Relaxed structures from a DFT study of these cases:
- a 2-atom Pd cluster on bare TiN(100)
- a single Pd adatom on bare TiN(100)
- a 3-atom Pd cluster on bare TiN(100)
- a 4-atom Pd cluster on bare TiN(100)
- a 5-atom Pd cluster on bare TiN(100)
- a 6-atom Pd cluster on bare TiN(100)

They can include metastable forms and reference structures, such as a clean host or a free molecule. Learned potentials proposed many of the starting structures, and made any amorphous part.

A slab (N52PdTi52), relaxed in r2SCAN+rVV10 with the first 52 atoms held:
105
Lattice="10.77 0 0 0 10.77 0 0 0 24.9" pbc="T T F"
N 0 0 2
Ti 2.071 0.414 2
N 4.142 0.828 2
Ti 6.214 1.243 2
N 8.285 1.657 2
Ti 10.356 2.071 2
N 1.657 2.485 2
Ti 3.728 2.9 2
N 5.799 3.314 2
Ti 7.87 3.728 2
N 9.942 4.142 2
Ti 1.243 4.556 2
N 3.314 4.971 2
Ti 5.385 5.385 2
N 7.456 5.799 2
Ti 9.527 6.214 2
N 0.828 6.628 2
Ti 2.9 7.042 2
N 4.971 7.456 2
Ti 7.042 7.87 2
N 9.113 8.285 2
Ti 0.414 8.699 2
N 2.485 9.113 2
Ti 4.556 9.527 2
N 6.628 9.942 2
Ti 8.699 10.356 2
Ti 0 0 4.112
N 2.071 0.414 4.112
Ti 4.142 0.828 4.112
N 6.214 1.243 4.112
Ti 8.285 1.657 4.112
N 10.356 2.071 4.112
Ti 1.657 2.485 4.112
N 3.728 2.9 4.112
Ti 5.799 3.314 4.112
N 7.87 3.728 4.112
Ti 9.942 4.142 4.112
N 1.243 4.556 4.112
Ti 3.314 4.971 4.112
N 5.385 5.385 4.112
Ti 7.456 5.799 4.112
N 9.527 6.214 4.112
Ti 0.828 6.628 4.112
N 2.9 7.042 4.112
Ti 4.971 7.456 4.112
N 7.042 7.87 4.112
Ti 9.113 8.285 4.112
N 0.414 8.699 4.112
Ti 2.485 9.113 4.112
N 4.556 9.527 4.112
Ti 6.628 9.942 4.112
N 8.699 10.356 4.112
Ti 2.07 0.414 6.191
Ti 6.212 1.242 6.225
N 8.284 1.657 6.24
Ti 10.361 2.069 6.23
Ti 3.726 2.895 6.23
N 5.798 3.314 6.241
Ti 7.869 3.729 6.225
N 9.942 4.141 6.241
Ti 1.243 4.555 6.224
N 3.314 4.971 6.24
Ti 5.386 5.386 6.225
N 7.456 5.799 6.238
Ti 9.527 6.212 6.225
N 0.828 6.628 6.239
Ti 2.899 7.044 6.225
N 4.971 7.457 6.241
Ti 7.043 7.87 6.225
N 9.114 8.285 6.241
Ti 0.416 8.704 6.23
Ti 4.552 9.529 6.23
N 6.628 9.941 6.239
Ti 8.7 10.356 6.223
N 0.002 0 6.26
N 4.14 0.828 6.256
N 1.657 2.484 6.259
N 2.485 9.115 6.258
Ti 8.278 1.66 8.237
Ti 5.796 3.316 8.237
Ti 9.939 4.139 8.237
Ti 3.316 4.978 8.237
Ti 7.456 5.799 8.235
Ti 0.826 6.621 8.236
Ti 4.974 7.459 8.237
Ti 9.116 8.281 8.237
Ti 6.634 9.94 8.236
N 2.077 0.413 8.291
Ti 4.168 0.829 8.27
Ti 1.656 2.514 8.275
Ti 2.487 9.086 8.272
Ti 10.74 10.768 8.277
N 6.215 1.244 8.397
N 10.346 2.078 8.373
N 3.734 2.908 8.376
N 7.87 3.731 8.39
N 1.241 4.558 8.397
N 5.387 5.385 8.39
N 9.525 6.214 8.39
N 2.901 7.04 8.397
N 7.042 7.868 8.39
N 0.408 8.689 8.374
N 4.565 9.522 8.376
N 8.698 10.354 8.397
Pd 2.024 0.423 10.3

A slab (N52PdTi52, net moment 0.5 μB), relaxed in r2SCAN+rVV10 with the first 52 atoms held:
105
Lattice="10.77 0 0 0 10.77 0 0 0 24.9" pbc="T T F"
N 0 0 2
Ti 2.071 0.414 2
N 4.142 0.828 2
Ti 6.214 1.243 2
N 8.285 1.657 2
Ti 10.356 2.071 2
N 1.657 2.485 2
Ti 3.728 2.9 2
N 5.799 3.314 2
Ti 7.87 3.728 2
N 9.942 4.142 2
Ti 1.243 4.556 2
N 3.314 4.971 2
Ti 5.385 5.385 2
N 7.456 5.799 2
Ti 9.527 6.214 2
N 0.828 6.628 2
Ti 2.9 7.042 2
N 4.971 7.456 2
Ti 7.042 7.87 2
N 9.113 8.285 2
Ti 0.414 8.699 2
N 2.485 9.113 2
Ti 4.556 9.527 2
N 6.628 9.942 2
Ti 8.699 10.356 2
Ti 0 0 4.112
N 2.071 0.414 4.112
Ti 4.142 0.828 4.112
N 6.214 1.243 4.112
Ti 8.285 1.657 4.112
N 10.356 2.071 4.112
Ti 1.657 2.485 4.112
N 3.728 2.9 4.112
Ti 5.799 3.314 4.112
N 7.87 3.728 4.112
Ti 9.942 4.142 4.112
N 1.243 4.556 4.112
Ti 3.314 4.971 4.112
N 5.385 5.385 4.112
Ti 7.456 5.799 4.112
N 9.527 6.214 4.112
Ti 0.828 6.628 4.112
N 2.9 7.042 4.112
Ti 4.971 7.456 4.112
N 7.042 7.87 4.112
Ti 9.113 8.285 4.112
N 0.414 8.699 4.112
Ti 2.485 9.113 4.112
N 4.556 9.527 4.112
Ti 6.628 9.942 4.112
N 8.699 10.356 4.112
Ti 2.067 0.416 6.231
N 4.142 0.828 6.239
Ti 6.214 1.243 6.221
Ti 10.353 2.071 6.194
Ti 3.726 2.899 6.226
N 5.799 3.314 6.24
Ti 7.877 3.724 6.229
Ti 1.239 4.553 6.23
N 3.313 4.97 6.24
Ti 5.384 5.386 6.225
N 7.457 5.798 6.24
Ti 9.528 6.212 6.223
N 0.829 6.628 6.24
Ti 2.901 7.042 6.225
N 4.971 7.456 6.238
Ti 7.041 7.869 6.225
N 9.113 8.286 6.239
Ti 0.414 8.701 6.225
N 2.485 9.113 6.241
Ti 4.557 9.526 6.225
N 6.628 9.942 6.241
Ti 8.7 10.363 6.231
N -0.001 0.002 6.256
N 8.286 1.657 6.265
N 1.655 2.485 6.251
N 9.942 4.141 6.261
Ti 4.15 0.827 8.236
Ti 5.793 3.318 8.237
Ti 3.312 4.973 8.237
Ti 7.453 5.796 8.237
Ti 0.831 6.634 8.237
Ti 4.971 7.456 8.235
Ti 9.111 8.278 8.236
Ti 2.488 9.115 8.238
Ti 6.631 9.937 8.238
Ti 8.249 1.654 8.289
N 10.378 2.067 8.289
Ti 1.68 2.484 8.261
Ti 9.942 4.172 8.28
Ti 0.003 10.746 8.269
N 2.079 0.41 8.38
N 6.215 1.242 8.396
N 3.732 2.902 8.396
N 7.858 3.736 8.368
N 1.249 4.564 8.378
N 5.385 5.388 8.39
N 9.526 6.213 8.396
N 2.901 7.042 8.39
N 7.039 7.871 8.39
N 0.416 8.697 8.397
N 4.556 9.525 8.39
N 8.693 10.345 8.372
Pd 10.175 2.104 10.296

A slab (N52PdTi52), relaxed in RPBE with the first 52 atoms held:
105
Lattice="10.77 0 0 0 10.77 0 0 0 24.9" pbc="T T F"
N 0 0 2
Ti 2.071 0.414 2
N 4.142 0.828 2
Ti 6.214 1.243 2
N 8.285 1.657 2
Ti 10.356 2.071 2
N 1.657 2.485 2
Ti 3.728 2.9 2
N 5.799 3.314 2
Ti 7.87 3.728 2
N 9.942 4.142 2
Ti 1.243 4.556 2
N 3.314 4.971 2
Ti 5.385 5.385 2
N 7.456 5.799 2
Ti 9.527 6.214 2
N 0.828 6.628 2
Ti 2.9 7.042 2
N 4.971 7.456 2
Ti 7.042 7.87 2
N 9.113 8.285 2
Ti 0.414 8.699 2
N 2.485 9.113 2
Ti 4.556 9.527 2
N 6.628 9.942 2
Ti 8.699 10.356 2
Ti 0 0 4.112
N 2.071 0.414 4.112
Ti 4.142 0.828 4.112
N 6.214 1.243 4.112
Ti 8.285 1.657 4.112
N 10.356 2.071 4.112
Ti 1.657 2.485 4.112
N 3.728 2.9 4.112
Ti 5.799 3.314 4.112
N 7.87 3.728 4.112
Ti 9.942 4.142 4.112
N 1.243 4.556 4.112
Ti 3.314 4.971 4.112
N 5.385 5.385 4.112
Ti 7.456 5.799 4.112
N 9.527 6.214 4.112
Ti 0.828 6.628 4.112
N 2.9 7.042 4.112
Ti 4.971 7.456 4.112
N 7.042 7.87 4.112
Ti 9.113 8.285 4.112
N 0.414 8.699 4.112
Ti 2.485 9.113 4.112
N 4.556 9.527 4.112
Ti 6.628 9.942 4.112
N 8.699 10.356 4.112
Ti 10.356 2.071 6.228
N -0.001 0.004 6.3
Ti 2.067 0.416 6.278
N 4.142 0.829 6.278
Ti 6.216 1.244 6.271
N 8.287 1.657 6.298
N 1.654 2.485 6.302
Ti 3.727 2.899 6.271
N 5.799 3.314 6.279
Ti 7.875 3.726 6.277
N 9.942 4.139 6.299
Ti 1.24 4.552 6.278
N 3.313 4.97 6.279
Ti 5.385 5.385 6.272
N 7.457 5.798 6.28
Ti 9.528 6.212 6.271
N 0.828 6.628 6.279
Ti 2.9 7.042 6.271
N 4.971 7.456 6.277
Ti 7.042 7.87 6.271
N 9.113 8.285 6.278
Ti 0.413 8.701 6.271
N 2.485 9.114 6.28
Ti 4.557 9.527 6.271
N 6.629 9.942 6.28
Ti 8.701 10.36 6.277
Ti 4.148 0.827 8.303
Ti 8.264 1.656 8.342
Ti 5.793 3.315 8.305
Ti 9.938 4.164 8.345
Ti 3.313 4.974 8.305
Ti 7.453 5.798 8.305
Ti 0.829 6.633 8.304
Ti 4.971 7.456 8.303
Ti 9.111 8.279 8.304
Ti 2.488 9.114 8.305
Ti 6.629 9.94 8.305
Ti 0 10.747 8.348
N 10.351 2.072 8.4
Ti 1.681 2.488 8.352
N 2.081 0.407 8.461
N 6.21 1.241 8.486
N 3.729 2.901 8.49
N 7.861 3.734 8.463
N 1.249 4.567 8.462
N 5.385 5.387 8.48
N 9.526 6.216 8.487
N 2.902 7.042 8.48
N 7.039 7.871 8.48
N 0.415 8.697 8.489
N 4.556 9.525 8.479
N 8.692 10.347 8.462
Pd 10.408 2.063 10.457

A slab (N52PdTi52), relaxed in PBEsol with the first 52 atoms held:
105
Lattice="10.77 0 0 0 10.77 0 0 0 24.9" pbc="T T F"
N 0 0 2
Ti 2.071 0.414 2
N 4.142 0.828 2
Ti 6.214 1.243 2
N 8.285 1.657 2
Ti 10.356 2.071 2
N 1.657 2.485 2
Ti 3.728 2.9 2
N 5.799 3.314 2
Ti 7.87 3.728 2
N 9.942 4.142 2
Ti 1.243 4.556 2
N 3.314 4.971 2
Ti 5.385 5.385 2
N 7.456 5.799 2
Ti 9.527 6.214 2
N 0.828 6.628 2
Ti 2.9 7.042 2
N 4.971 7.456 2
Ti 7.042 7.87 2
N 9.113 8.285 2
Ti 0.414 8.699 2
N 2.485 9.113 2
Ti 4.556 9.527 2
N 6.628 9.942 2
Ti 8.699 10.356 2
Ti 0 0 4.112
N 2.071 0.414 4.112
Ti 4.142 0.828 4.112
N 6.214 1.243 4.112
Ti 8.285 1.657 4.112
N 10.356 2.071 4.112
Ti 1.657 2.485 4.112
N 3.728 2.9 4.112
Ti 5.799 3.314 4.112
N 7.87 3.728 4.112
Ti 9.942 4.142 4.112
N 1.243 4.556 4.112
Ti 3.314 4.971 4.112
N 5.385 5.385 4.112
Ti 7.456 5.799 4.112
N 9.527 6.214 4.112
Ti 0.828 6.628 4.112
N 2.9 7.042 4.112
Ti 4.971 7.456 4.112
N 7.042 7.87 4.112
Ti 9.113 8.285 4.112
N 0.414 8.699 4.112
Ti 2.485 9.113 4.112
N 4.556 9.527 4.112
Ti 6.628 9.942 4.112
N 8.699 10.356 4.112
N -0.001 0.002 6.235
Ti 2.067 0.416 6.21
N 4.142 0.828 6.219
Ti 6.214 1.243 6.2
N 8.285 1.657 6.244
Ti 10.353 2.071 6.175
N 1.655 2.485 6.231
Ti 3.726 2.899 6.206
N 5.799 3.314 6.22
Ti 7.877 3.725 6.209
N 9.942 4.141 6.24
Ti 1.239 4.553 6.209
N 3.313 4.971 6.22
Ti 5.384 5.386 6.204
N 7.457 5.798 6.22
Ti 9.528 6.212 6.202
N 0.829 6.628 6.22
Ti 2.901 7.043 6.205
N 4.971 7.456 6.218
Ti 7.041 7.869 6.204
N 9.113 8.285 6.219
Ti 0.414 8.701 6.205
N 2.485 9.114 6.221
Ti 4.557 9.526 6.205
N 6.628 9.942 6.221
Ti 8.7 10.363 6.21
Ti 4.15 0.827 8.199
Ti 8.248 1.653 8.25
Ti 1.681 2.485 8.224
Ti 5.793 3.318 8.2
Ti 9.942 4.173 8.242
Ti 3.312 4.973 8.2
Ti 7.453 5.796 8.2
Ti 0.831 6.634 8.2
Ti 4.971 7.456 8.199
Ti 9.111 8.278 8.199
Ti 2.488 9.115 8.201
Ti 6.631 9.937 8.201
Ti 0.003 10.745 8.232
N 2.079 0.41 8.349
N 10.379 2.067 8.263
N 7.858 3.737 8.339
N 1.249 4.564 8.347
N 8.692 10.345 8.343
N 6.214 1.242 8.365
N 3.733 2.902 8.364
N 5.385 5.388 8.358
N 9.526 6.214 8.365
N 2.902 7.042 8.358
N 7.039 7.871 8.358
N 0.416 8.695 8.365
N 4.556 9.525 8.358
Pd 10.181 2.104 10.242

A slab (N52Pd2Ti52), relaxed in r2SCAN+rVV10 with the first 52 atoms held:
106
Lattice="10.77 0 0 0 10.77 0 0 0 24.9" pbc="T T F"
N 0 0 2
Ti 2.071 0.414 2
N 4.142 0.828 2
Ti 6.214 1.243 2
N 8.285 1.657 2
Ti 10.356 2.071 2
N 1.657 2.485 2
Ti 3.728 2.9 2
N 5.799 3.314 2
Ti 7.87 3.728 2
N 9.942 4.142 2
Ti 1.243 4.556 2
N 3.314 4.971 2
Ti 5.385 5.385 2
N 7.456 5.799 2
Ti 9.527 6.214 2
N 0.828 6.628 2
Ti 2.9 7.042 2
N 4.971 7.456 2
Ti 7.042 7.87 2
N 9.113 8.285 2
Ti 0.414 8.699 2
N 2.485 9.113 2
Ti 4.556 9.527 2
N 6.628 9.942 2
Ti 8.699 10.356 2
Ti 0 0 4.112
N 2.071 0.414 4.112
Ti 4.142 0.828 4.112
N 6.214 1.243 4.112
Ti 8.285 1.657 4.112
N 10.356 2.071 4.112
Ti 1.657 2.485 4.112
N 3.728 2.9 4.112
Ti 5.799 3.314 4.112
N 7.87 3.728 4.112
Ti 9.942 4.142 4.112
N 1.243 4.556 4.112
Ti 3.314 4.971 4.112
N 5.385 5.385 4.112
Ti 7.456 5.799 4.112
N 9.527 6.214 4.112
Ti 0.828 6.628 4.112
N 2.9 7.042 4.112
Ti 4.971 7.456 4.112
N 7.042 7.87 4.112
Ti 9.113 8.285 4.112
N 0.414 8.699 4.112
Ti 2.485 9.113 4.112
N 4.556 9.527 4.112
Ti 6.628 9.942 4.112
N 8.699 10.356 4.112
N 0 0 6.238
Ti 2.07 0.415 6.224
N 4.142 0.827 6.238
Ti 6.213 1.243 6.218
N 8.285 1.659 6.238
Ti 10.357 2.071 6.224
N 1.657 2.485 6.238
Ti 3.728 2.899 6.228
Ti 7.866 3.733 6.222
N 9.941 4.143 6.241
Ti 1.243 4.556 6.221
Ti 5.392 5.398 6.211
Ti 9.522 6.216 6.224
N 0.829 6.628 6.237
Ti 2.905 7.04 6.224
Ti 7.035 7.857 6.211
Ti 0.415 8.7 6.221
N 2.486 9.113 6.241
Ti 4.561 9.523 6.223
N 6.629 9.94 6.25
Ti 8.699 10.356 6.228
N 5.798 3.316 6.25
N 3.316 4.97 6.251
N 7.458 5.798 6.284
N 4.969 7.457 6.284
N 9.111 8.285 6.251
Ti 0 0.003 8.235
Ti 4.139 0.821 8.234
Ti 8.288 1.664 8.234
Ti 1.656 2.482 8.235
Ti 9.95 4.141 8.238
Ti 0.828 6.628 8.233
Ti 2.476 9.114 8.238
Ti 5.79 3.286 8.261
Ti 3.293 4.956 8.262
N 5.357 5.342 8.274
Ti 7.498 5.769 8.343
Ti 4.929 7.487 8.343
N 7.071 7.915 8.275
Ti 9.133 8.3 8.261
Ti 6.638 9.968 8.259
N 2.07 0.416 8.388
N 6.213 1.243 8.397
N 10.357 2.07 8.388
N 3.719 2.888 8.38
N 7.877 3.727 8.381
N 1.238 4.552 8.393
N 9.532 6.21 8.38
N 2.895 7.046 8.38
N 0.419 8.703 8.393
N 4.55 9.529 8.381
N 8.708 10.367 8.379
Pd 5.466 5.512 10.302
Pd 6.944 7.717 10.302

A slab (N52Pd2Ti52), relaxed in r2SCAN+rVV10 with the first 52 atoms held:
106
Lattice="10.77 0 0 0 10.77 0 0 0 24.9" pbc="T T F"
N 0 0 2
Ti 2.071 0.414 2
N 4.142 0.828 2
Ti 6.214 1.243 2
N 8.285 1.657 2
Ti 10.356 2.071 2
N 1.657 2.485 2
Ti 3.728 2.9 2
N 5.799 3.314 2
Ti 7.87 3.728 2
N 9.942 4.142 2
Ti 1.243 4.556 2
N 3.314 4.971 2
Ti 5.385 5.385 2
N 7.456 5.799 2
Ti 9.527 6.214 2
N 0.828 6.628 2
Ti 2.9 7.042 2
N 4.971 7.456 2
Ti 7.042 7.87 2
N 9.113 8.285 2
Ti 0.414 8.699 2
N 2.485 9.113 2
Ti 4.556 9.527 2
N 6.628 9.942 2
Ti 8.699 10.356 2
Ti 0 0 4.112
N 2.071 0.414 4.112
Ti 4.142 0.828 4.112
N 6.214 1.243 4.112
Ti 8.285 1.657 4.112
N 10.356 2.071 4.112
Ti 1.657 2.485 4.112
N 3.728 2.9 4.112
Ti 5.799 3.314 4.112
N 7.87 3.728 4.112
Ti 9.942 4.142 4.112
N 1.243 4.556 4.112
Ti 3.314 4.971 4.112
N 5.385 5.385 4.112
Ti 7.456 5.799 4.112
N 9.527 6.214 4.112
Ti 0.828 6.628 4.112
N 2.9 7.042 4.112
Ti 4.971 7.456 4.112
N 7.042 7.87 4.112
Ti 9.113 8.285 4.112
N 0.414 8.699 4.112
Ti 2.485 9.113 4.112
N 4.556 9.527 4.112
Ti 6.628 9.942 4.112
N 8.699 10.356 4.112
Ti 2.071 0.416 6.22
N 4.142 0.828 6.241
Ti 6.218 1.238 6.222
N 8.286 1.655 6.25
Ti 10.356 2.072 6.228
N 1.657 2.486 6.237
Ti 3.726 2.9 6.223
N 5.799 3.312 6.238
Ti 7.871 3.728 6.217
N 9.942 4.144 6.238
Ti 1.244 4.556 6.223
N 3.314 4.97 6.237
Ti 5.385 5.385 6.227
Ti 9.522 6.218 6.223
N 0.829 6.628 6.241
Ti 2.899 7.041 6.219
Ti 7.048 7.883 6.212
Ti 0.409 8.701 6.224
N 2.485 9.113 6.237
Ti 4.562 9.525 6.224
Ti 8.693 10.343 6.211
N 10.768 0.001 6.251
N 7.455 5.801 6.25
N 4.972 7.455 6.251
N 9.115 8.284 6.285
N 6.626 9.942 6.285
Ti 4.133 0.83 8.237
Ti 1.658 2.489 8.235
Ti 5.795 3.306 8.233
Ti 9.945 4.151 8.234
Ti 3.314 4.966 8.234
Ti 0.839 6.626 8.237
Ti 2.485 9.114 8.232
Ti 0.019 0.017 8.261
Ti 8.295 1.684 8.259
Ti 7.445 5.77 8.259
Ti 4.947 7.441 8.261
N 7.013 7.827 8.272
Ti 9.158 8.253 8.341
Ti 6.586 9.973 8.341
N 8.728 10.401 8.275
N 2.076 0.418 8.393
N 6.207 1.244 8.38
N 10.365 2.082 8.379
N 3.728 2.901 8.388
N 7.87 3.729 8.397
N 1.244 4.555 8.388
N 5.375 5.374 8.379
N 9.535 6.212 8.38
N 2.895 7.038 8.393
N 0.419 8.695 8.379
N 4.551 9.531 8.379
Pd 7.123 8.007 10.297
Pd 8.611 10.206 10.301

A slab (N52Pd2Ti52), relaxed in RPBE with the first 52 atoms held:
106
Lattice="10.77 0 0 0 10.77 0 0 0 24.9" pbc="T T F"
N 0 0 2
Ti 2.071 0.414 2
N 4.142 0.828 2
Ti 6.214 1.243 2
N 8.285 1.657 2
Ti 10.356 2.071 2
N 1.657 2.485 2
Ti 3.728 2.9 2
N 5.799 3.314 2
Ti 7.87 3.728 2
N 9.942 4.142 2
Ti 1.243 4.556 2
N 3.314 4.971 2
Ti 5.385 5.385 2
N 7.456 5.799 2
Ti 9.527 6.214 2
N 0.828 6.628 2
Ti 2.9 7.042 2
N 4.971 7.456 2
Ti 7.042 7.87 2
N 9.113 8.285 2
Ti 0.414 8.699 2
N 2.485 9.113 2
Ti 4.556 9.527 2
N 6.628 9.942 2
Ti 8.699 10.356 2
Ti 0 0 4.112
N 2.071 0.414 4.112
Ti 4.142 0.828 4.112
N 6.214 1.243 4.112
Ti 8.285 1.657 4.112
N 10.356 2.071 4.112
Ti 1.657 2.485 4.112
N 3.728 2.9 4.112
Ti 5.799 3.314 4.112
N 7.87 3.728 4.112
Ti 9.942 4.142 4.112
N 1.243 4.556 4.112
Ti 3.314 4.971 4.112
N 5.385 5.385 4.112
Ti 7.456 5.799 4.112
N 9.527 6.214 4.112
Ti 0.828 6.628 4.112
N 2.9 7.042 4.112
Ti 4.971 7.456 4.112
N 7.042 7.87 4.112
Ti 9.113 8.285 4.112
N 0.414 8.699 4.112
Ti 2.485 9.113 4.112
N 4.556 9.527 4.112
Ti 6.628 9.942 4.112
N 8.699 10.356 4.112
Ti 7.036 7.859 6.248
N 0 0 6.276
Ti 2.07 0.414 6.269
N 4.143 0.827 6.276
Ti 6.213 1.243 6.264
N 8.284 1.659 6.276
Ti 10.357 2.071 6.269
N 1.657 2.485 6.276
Ti 3.729 2.901 6.274
N 5.798 3.317 6.291
Ti 7.866 3.735 6.269
N 9.941 4.143 6.279
Ti 1.244 4.556 6.267
N 3.317 4.971 6.292
Ti 5.391 5.396 6.25
N 7.456 5.8 6.326
Ti 9.52 6.215 6.271
N 0.829 6.628 6.275
Ti 2.906 7.04 6.271
N 4.971 7.455 6.326
N 9.109 8.285 6.292
Ti 0.413 8.699 6.267
N 2.486 9.112 6.279
Ti 4.561 9.521 6.269
N 6.629 9.938 6.291
Ti 8.698 10.355 6.274
Ti 0.001 0.003 8.302
Ti 4.138 0.823 8.301
Ti 8.289 1.662 8.301
Ti 1.656 2.482 8.302
Ti 5.794 3.288 8.331
Ti 9.95 4.141 8.305
Ti 3.293 4.959 8.333
Ti 0.828 6.628 8.299
Ti 9.134 8.296 8.333
Ti 2.477 9.114 8.305
Ti 6.634 9.968 8.331
N 5.364 5.353 8.379
Ti 7.488 5.776 8.415
Ti 4.939 7.481 8.415
N 7.062 7.901 8.378
N 2.07 0.416 8.477
N 6.213 1.243 8.488
N 10.357 2.07 8.477
N 3.719 2.889 8.467
N 7.879 3.724 8.468
N 1.239 4.553 8.483
N 9.535 6.209 8.467
N 2.892 7.046 8.467
N 0.418 8.702 8.483
N 4.548 9.531 8.469
N 8.708 10.367 8.467
Pd 5.455 5.497 10.46
Pd 6.982 7.77 10.461

A slab (N52Pd2Ti52), relaxed in PBEsol with the first 52 atoms held:
106
Lattice="10.77 0 0 0 10.77 0 0 0 24.9" pbc="T T F"
N 0 0 2
Ti 2.071 0.414 2
N 4.142 0.828 2
Ti 6.214 1.243 2
N 8.285 1.657 2
Ti 10.356 2.071 2
N 1.657 2.485 2
Ti 3.728 2.9 2
N 5.799 3.314 2
Ti 7.87 3.728 2
N 9.942 4.142 2
Ti 1.243 4.556 2
N 3.314 4.971 2
Ti 5.385 5.385 2
N 7.456 5.799 2
Ti 9.527 6.214 2
N 0.828 6.628 2
Ti 2.9 7.042 2
N 4.971 7.456 2
Ti 7.042 7.87 2
N 9.113 8.285 2
Ti 0.414 8.699 2
N 2.485 9.113 2
Ti 4.556 9.527 2
N 6.628 9.942 2
Ti 8.699 10.356 2
Ti 0 0 4.112
N 2.071 0.414 4.112
Ti 4.142 0.828 4.112
N 6.214 1.243 4.112
Ti 8.285 1.657 4.112
N 10.356 2.071 4.112
Ti 1.657 2.485 4.112
N 3.728 2.9 4.112
Ti 5.799 3.314 4.112
N 7.87 3.728 4.112
Ti 9.942 4.142 4.112
N 1.243 4.556 4.112
Ti 3.314 4.971 4.112
N 5.385 5.385 4.112
Ti 7.456 5.799 4.112
N 9.527 6.214 4.112
Ti 0.828 6.628 4.112
N 2.9 7.042 4.112
Ti 4.971 7.456 4.112
N 7.042 7.87 4.112
Ti 9.113 8.285 4.112
N 0.414 8.699 4.112
Ti 2.485 9.113 4.112
N 4.556 9.527 4.112
Ti 6.628 9.942 4.112
N 8.699 10.356 4.112
N 0 0 6.217
Ti 2.069 0.415 6.202
N 4.142 0.827 6.218
Ti 6.213 1.243 6.198
N 8.285 1.659 6.218
Ti 10.358 2.07 6.202
N 1.657 2.485 6.217
Ti 3.728 2.9 6.206
N 5.798 3.316 6.231
Ti 7.866 3.732 6.202
N 9.942 4.142 6.22
Ti 1.243 4.555 6.2
N 3.316 4.97 6.231
Ti 5.391 5.397 6.197
Ti 9.522 6.216 6.203
N 0.828 6.628 6.217
Ti 2.905 7.04 6.203
Ti 7.036 7.859 6.197
N 9.111 8.286 6.231
Ti 0.414 8.7 6.2
N 2.485 9.113 6.22
Ti 4.561 9.523 6.202
N 6.629 9.94 6.23
Ti 8.699 10.356 6.206
N 7.459 5.798 6.264
N 4.968 7.457 6.264
Ti 0 0.005 8.198
Ti 4.138 0.821 8.197
Ti 8.289 1.665 8.197
Ti 1.657 2.481 8.198
Ti 5.789 3.281 8.223
Ti 9.953 4.139 8.2
Ti 3.289 4.954 8.224
N 5.354 5.338 8.25
Ti 0.829 6.628 8.195
N 7.073 7.917 8.25
Ti 9.138 8.302 8.224
Ti 2.474 9.116 8.2
Ti 6.638 9.974 8.222
N 3.717 2.887 8.348
N 7.88 3.724 8.35
Ti 7.507 5.762 8.295
N 9.535 6.209 8.349
N 2.892 7.046 8.349
Ti 4.92 7.493 8.295
N 4.547 9.531 8.35
N 8.71 10.368 8.348
N 2.07 0.416 8.356
N 6.213 1.243 8.366
N 10.357 2.069 8.356
N 1.237 4.552 8.361
N 0.42 8.704 8.361
Pd 5.481 5.533 10.24
Pd 6.948 7.724 10.239

A slab (N52Pd3Ti52), relaxed in r2SCAN+rVV10 with the first 52 atoms held:
107
Lattice="10.77 0 0 0 10.77 0 0 0 24.9" pbc="T T F"
N 0 0 2
Ti 2.071 0.414 2
N 4.142 0.828 2
Ti 6.214 1.243 2
N 8.285 1.657 2
Ti 10.356 2.071 2
N 1.657 2.485 2
Ti 3.728 2.9 2
N 5.799 3.314 2
Ti 7.87 3.728 2
N 9.942 4.142 2
Ti 1.243 4.556 2
N 3.314 4.971 2
Ti 5.385 5.385 2
N 7.456 5.799 2
Ti 9.527 6.214 2
N 0.828 6.628 2
Ti 2.9 7.042 2
N 4.971 7.456 2
Ti 7.042 7.87 2
N 9.113 8.285 2
Ti 0.414 8.699 2
N 2.485 9.113 2
Ti 4.556 9.527 2
N 6.628 9.942 2
Ti 8.699 10.356 2
Ti 0 0 4.112
N 2.071 0.414 4.112
Ti 4.142 0.828 4.112
N 6.214 1.243 4.112
Ti 8.285 1.657 4.112
N 10.356 2.071 4.112
Ti 1.657 2.485 4.112
N 3.728 2.9 4.112
Ti 5.799 3.314 4.112
N 7.87 3.728 4.112
Ti 9.942 4.142 4.112
N 1.243 4.556 4.112
Ti 3.314 4.971 4.112
N 5.385 5.385 4.112
Ti 7.456 5.799 4.112
N 9.527 6.214 4.112
Ti 0.828 6.628 4.112
N 2.9 7.042 4.112
Ti 4.971 7.456 4.112
N 7.042 7.87 4.112
Ti 9.113 8.285 4.112
N 0.414 8.699 4.112
Ti 2.485 9.113 4.112
N 4.556 9.527 4.112
Ti 6.628 9.942 4.112
N 8.699 10.356 4.112
N 0 0.001 6.239
Ti 2.072 0.415 6.228
N 4.142 0.827 6.246
Ti 6.211 1.239 6.227
N 8.284 1.657 6.241
Ti 10.357 2.072 6.222
N 1.657 2.485 6.238
Ti 3.727 2.901 6.228
N 5.798 3.315 6.246
Ti 7.867 3.731 6.226
N 9.94 4.143 6.239
Ti 1.244 4.553 6.221
Ti 5.388 5.394 6.213
Ti 9.519 6.216 6.223
N 0.829 6.628 6.237
Ti 2.908 7.043 6.21
Ti 7.03 7.868 6.203
Ti 0.421 8.702 6.212
Ti 4.562 9.52 6.214
Ti 8.696 10.351 6.225
N 3.316 4.969 6.254
N 7.455 5.8 6.268
N 4.967 7.455 6.266
N 9.112 8.285 6.255
N 2.488 9.115 6.253
N 6.627 9.942 6.268
Ti 10.764 0.006 8.237
Ti 4.137 0.837 8.249
Ti 8.287 1.665 8.237
Ti 1.654 2.483 8.238
Ti 5.797 3.299 8.247
Ti 9.948 4.143 8.236
Ti 0.827 6.623 8.23
Ti 3.292 4.956 8.267
N 5.381 5.339 8.348
Ti 7.485 5.774 8.297
N 2.873 7.036 8.316
N 7.072 7.877 8.261
Ti 9.157 8.29 8.274
Ti 2.458 9.119 8.265
N 4.535 9.567 8.349
Ti 6.651 9.975 8.297
N 2.066 0.422 8.386
N 6.215 1.242 8.398
N 10.357 2.072 8.387
N 3.721 2.898 8.39
N 7.874 3.725 8.394
N 1.239 4.555 8.394
N 9.538 6.205 8.377
Ti 4.928 7.449 8.359
N 0.418 8.7 8.397
N 8.71 10.368 8.379
Pd 7.236 7.906 10.295
Pd 5.237 6.061 10.382
Pd 4.683 8.851 10.382
